Relaxed structures: P-4m2 InGaAs2(100) [zincblende (110)] on Pbam Bi2Al4O9(100)

2 cells of InGaAs2(100) on 1 of Bi2Al4O9(100), with [001] along [001]; the film is strained by −1.9% and −4.3% in the plane and +2.5% along its normal. The learned potential PET-MAD placed the film on the substrate, for up to three pairs of terminations. DFT then relaxed up to 6 Å on each side of the interface, with the rest of the substrate held and the rest of the film rigid, and the same atoms of each slab alone.

The interface (20 Al, 24 As, 10 Bi, 12 Ga, 12 In and 45 O atoms), relaxed in r2SCAN+rVV10:
123
Lattice="5.6766 0 0 0 8.1016 0 0 0 60.48" pbc="T T F"
Bi 0.001 1.064 7.556
O 0.001 7.503 8.768
O 1.371 1.789 8.879
O 4.304 1.779 8.884
O 2.837 7.452 8.97
Al 2.838 2.262 9.652
Al 1.436 7.83 9.934
Al 4.241 7.832 9.93
O 2.837 3.84 10.273
O 5.676 0.478 11.006
O 2.834 0.953 10.973
O 1.448 6.399 11.075
O 4.227 6.402 11.076
Al 2.839 5.299 11.199
Bi 0 2.693 11.325
Bi 5.676 6.749 12.6
Al 2.837 1.318 12.744
O 0 4.592 12.787
O 1.407 2.356 12.923
O 4.268 2.356 12.92
O 2.838 4.758 12.867
O 2.838 0 13.888
Al 1.477 4.051 13.888
Al 4.199 4.051 13.888
O 2.838 3.345 14.946
O 1.421 5.721 14.862
O 4.256 5.721 14.862
O 0 3.496 14.99
Al 2.838 6.788 15.033
Bi 0 1.337 15.173
Bi 0 5.388 16.451
Al 2.838 2.737 16.591
O 0 7.547 16.634
O 2.838 7.396 16.678
O 1.421 1.67 16.762
O 4.256 1.67 16.762
Al 1.477 0 17.736
Al 4.199 0 17.736
O 2.838 4.051 17.736
O 1.421 6.432 18.71
O 4.256 6.432 18.71
O 0 0.554 18.837
O 2.838 0.706 18.793
Al 2.838 5.364 18.881
Bi 0 2.713 19.02
Bi 0 6.764 20.299
Al 2.838 1.313 20.439
O 0 4.605 20.482
O 2.838 4.757 20.526
O 1.421 2.381 20.61
O 4.256 2.381 20.61
O 2.838 0 21.584
Al 1.477 4.051 21.584
Al 4.199 4.051 21.584
O 1.397 5.736 22.532
O 2.846 3.345 22.622
O 4.258 5.742 22.566
O 5.676 3.514 22.701
Al 2.823 6.778 22.702
Bi 0.002 1.348 22.904
Bi 0 5.414 24.152
Al 2.874 2.755 24.277
O 1.486 1.651 24.401
O 0.006 7.633 24.428
O 4.272 1.671 24.471
O 2.752 7.162 24.451
O 2.903 4.194 25.258
Al 1.475 0.097 25.454
Al 4.393 0.235 25.678
Al 2.887 5.823 25.747
O 1.412 6.422 26.443
O 4.322 6.556 26.37
O 2.857 0.783 26.469
O 0.179 0.623 26.784
In 1.74 1.622 27.979
Bi 0.116 6.589 28.102
As 1.302 3.92 29.087
In 3.251 5.444 29.748
As 2.104 7.833 29.75
As 4.629 1.613 31.081
Ga 0.477 3.461 31.477
As 5.003 5.645 31.596
Ga 0.465 7.88 31.585
In 3.51 1.616 33.441
As 1.809 3.567 33.556
In 3.292 5.662 33.59
As 1.806 7.758 33.62
As 4.856 1.613 35.674
Ga 0.521 3.639 35.674
As 4.856 5.664 35.674
Ga 0.521 7.69 35.674
In 3.367 1.634 37.791
As 1.789 3.658 37.791
In 3.367 5.685 37.791
As 1.789 7.709 37.791
As 4.856 1.613 39.908
Ga 0.521 3.639 39.908
As 4.856 5.664 39.908
Ga 0.521 7.69 39.908
In 3.367 1.634 42.025
As 1.789 3.658 42.025
In 3.367 5.685 42.025
As 1.789 7.709 42.025
As 4.856 1.613 44.142
Ga 0.521 3.639 44.142
As 4.856 5.664 44.142
Ga 0.521 7.69 44.142
In 3.367 1.634 46.259
As 1.789 3.658 46.259
In 3.367 5.685 46.259
As 1.789 7.709 46.259
Ga 0.497 3.654 48.334
Ga 0.497 7.705 48.334
As 4.819 1.628 48.415
As 4.819 5.679 48.415
As 1.801 3.658 50.415
As 1.801 7.709 50.415
In 3.403 1.632 50.649
In 3.403 5.683 50.649
Ga 0.122 3.658 52.154
Ga 0.122 7.709 52.154
As 4.713 1.633 52.958
As 4.713 5.684 52.958

The strained slab of P-4m2 InGaAs2(100) [zincblende (110)] alone (24 As, 12 Ga and 12 In atoms), relaxed in r2SCAN+rVV10:
48
Lattice="5.6766 0 0 0 8.1016 0 0 0 38.4" pbc="T T F"
As 1.512 3.648 7.266
As 1.512 7.699 7.267
In 2.941 1.623 7.893
In 2.941 5.673 7.893
Ga 0.537 3.648 9.535
Ga 0.537 7.699 9.535
As 4.847 1.623 9.611
As 4.848 5.674 9.612
In 3.341 1.625 11.739
As 1.748 3.651 11.708
In 3.341 5.676 11.739
As 1.748 7.701 11.708
As 4.845 1.62 13.841
Ga 0.509 3.647 13.841
As 4.845 5.671 13.841
Ga 0.509 7.697 13.841
In 3.355 1.641 15.958
As 1.777 3.666 15.958
In 3.355 5.692 15.958
As 1.777 7.717 15.958
As 4.845 1.62 18.075
Ga 0.509 3.647 18.075
As 4.845 5.671 18.075
Ga 0.509 7.697 18.075
In 3.355 1.641 20.192
As 1.777 3.666 20.192
In 3.355 5.692 20.192
As 1.777 7.717 20.192
As 4.845 1.62 22.309
Ga 0.509 3.647 22.309
As 4.845 5.671 22.309
Ga 0.509 7.697 22.309
In 3.355 1.641 24.426
As 1.777 3.666 24.426
In 3.355 5.692 24.426
As 1.777 7.717 24.426
Ga 0.485 3.661 26.502
Ga 0.485 7.712 26.502
As 4.808 1.635 26.582
As 4.808 5.686 26.582
As 1.789 3.665 28.582
As 1.789 7.716 28.582
In 3.391 1.64 28.816
In 3.391 5.691 28.816
Ga 0.11 3.665 30.321
Ga 0.11 7.716 30.321
As 4.701 1.641 31.125
As 4.701 5.692 31.125

The interface (20 Al, 24 As, 10 Bi, 12 Ga, 12 In and 45 O atoms), relaxed in r2SCAN+rVV10:
123
Lattice="5.6766 0 0 0 8.1016 0 0 0 60.48" pbc="T T F"
Bi 0.001 1.064 7.621
O 0.001 7.503 8.834
O 1.371 1.789 8.944
O 4.304 1.779 8.949
O 2.837 7.452 9.035
Al 2.838 2.262 9.717
Al 1.436 7.83 9.999
Al 4.241 7.832 9.995
O 2.837 3.84 10.339
O 2.834 0.953 11.039
O 5.676 0.478 11.071
O 1.448 6.399 11.14
O 4.227 6.402 11.141
Al 2.839 5.299 11.264
Bi 0 2.693 11.39
Bi 5.676 6.749 12.665
Al 2.837 1.318 12.809
O 0 4.592 12.852
O 2.838 4.758 12.932
O 1.407 2.356 12.988
O 4.268 2.356 12.986
O 2.838 0 13.953
Al 1.477 4.051 13.953
Al 4.199 4.051 13.953
O 1.421 5.721 14.927
O 4.256 5.721 14.927
O 2.838 3.345 15.011
O 0 3.496 15.055
Al 2.838 6.788 15.098
Bi 0 1.337 15.238
Bi 0 5.388 16.516
Al 2.838 2.737 16.656
O 2.838 7.396 16.743
O 0 7.547 16.699
O 1.421 1.67 16.827
O 4.256 1.67 16.827
Al 1.477 0 17.801
Al 4.199 0 17.801
O 2.838 4.051 17.801
O 1.421 6.432 18.775
O 4.256 6.432 18.775
O 0 0.554 18.903
O 2.838 0.706 18.858
Al 2.838 5.364 18.946
Bi 0 2.713 19.086
Bi 0 6.764 20.364
Al 2.838 1.313 20.504
O 0 4.605 20.547
O 2.838 4.757 20.591
O 1.421 2.381 20.675
O 4.256 2.381 20.675
O 2.838 0 21.649
Al 1.477 4.051 21.649
Al 4.199 4.051 21.649
O 1.415 5.731 22.626
O 4.257 5.734 22.637
O 2.84 3.318 22.668
O 5.675 3.507 22.766
Al 2.833 6.787 22.781
Bi 0.01 1.34 22.956
Bi 5.675 5.377 24.227
Al 2.857 2.733 24.321
O 4.241 1.631 24.503
O 1.459 1.651 24.503
O 2.82 7.23 24.54
O 0.02 7.608 24.451
O 2.879 4.188 25.259
Al 1.419 0.132 25.573
Al 4.317 0.117 25.606
Al 2.862 5.788 25.798
O 1.388 6.428 26.427
O 4.319 6.458 26.398
O 2.869 0.77 26.565
O 0.042 0.513 26.847
Bi 0.109 6.82 28.054
Ga 2.779 1.409 28.271
As 2.055 3.685 28.814
As 2.459 7.474 29.534
Ga 3.557 5.264 29.844
As 4.873 1.439 31.239
In 1.047 3.245 31.304
As 5.215 5.392 31.579
In 0.891 7.668 31.646
Ga 3.945 1.438 33.518
As 2.472 3.391 33.515
Ga 3.804 5.41 33.616
As 2.554 7.503 33.613
As 5.119 1.407 35.692
In 1.021 3.433 35.691
As 5.119 5.458 35.692
In 1.021 7.484 35.691
Ga 3.851 1.388 37.809
As 2.51 3.412 37.808
Ga 3.851 5.439 37.809
As 2.51 7.463 37.808
As 5.119 1.407 39.926
In 1.021 3.433 39.925
As 5.119 5.458 39.926
In 1.021 7.484 39.925
Ga 3.851 1.388 42.043
As 2.51 3.412 42.042
Ga 3.851 5.439 42.043
As 2.51 7.463 42.042
As 5.119 1.407 44.16
In 1.021 3.433 44.159
As 5.119 5.458 44.16
In 1.021 7.484 44.159
Ga 3.851 1.388 46.277
As 2.51 3.412 46.276
Ga 3.851 5.439 46.277
As 2.51 7.463 46.276
As 5.1 1.391 48.402
In 1.015 3.418 48.374
As 5.1 5.442 48.402
In 1.015 7.469 48.374
As 2.514 3.419 50.505
As 2.514 7.47 50.505
Ga 3.873 1.394 50.572
Ga 3.873 5.445 50.572
In 0.599 3.421 52.208
In 0.599 7.471 52.208
As 4.85 1.397 52.843
As 4.85 5.447 52.843

The strained slab of P-4m2 InGaAs2(100) [zincblende (110)] alone (24 As, 12 Ga and 12 In atoms), relaxed in r2SCAN+rVV10:
48
Lattice="5.6766 0 0 0 8.1016 0 0 0 38.4" pbc="T T F"
As 2.393 3.386 7.27
As 2.393 7.437 7.27
Ga 3.473 1.361 8.086
Ga 3.473 5.412 8.086
In 1.08 3.387 9.575
In 1.08 7.438 9.575
As 5.16 1.362 9.819
As 5.16 5.412 9.819
As 2.497 3.387 11.804
As 2.496 7.437 11.804
Ga 3.851 1.361 11.902
Ga 3.851 5.412 11.902
As 5.141 1.367 13.974
In 1.043 3.393 13.973
As 5.141 5.418 13.974
In 1.043 7.444 13.973
Ga 3.873 1.347 16.091
As 2.532 3.372 16.09
Ga 3.873 5.398 16.091
As 2.532 7.423 16.09
As 5.141 1.367 18.208
In 1.043 3.393 18.207
As 5.141 5.418 18.208
In 1.043 7.444 18.207
Ga 3.873 1.347 20.325
As 2.532 3.372 20.324
Ga 3.873 5.398 20.325
As 2.532 7.423 20.324
As 5.141 1.367 22.442
In 1.043 3.393 22.441
As 5.141 5.418 22.442
In 1.043 7.444 22.441
Ga 3.873 1.347 24.559
As 2.532 3.372 24.558
Ga 3.873 5.398 24.559
As 2.532 7.423 24.558
As 5.122 1.351 26.684
In 1.037 3.377 26.656
As 5.122 5.402 26.684
In 1.037 7.428 26.656
As 2.536 3.379 28.787
As 2.536 7.43 28.787
Ga 3.895 1.354 28.854
Ga 3.895 5.404 28.854
In 0.621 3.38 30.49
In 0.621 7.431 30.49
As 4.872 1.356 31.125
As 4.872 5.407 31.125
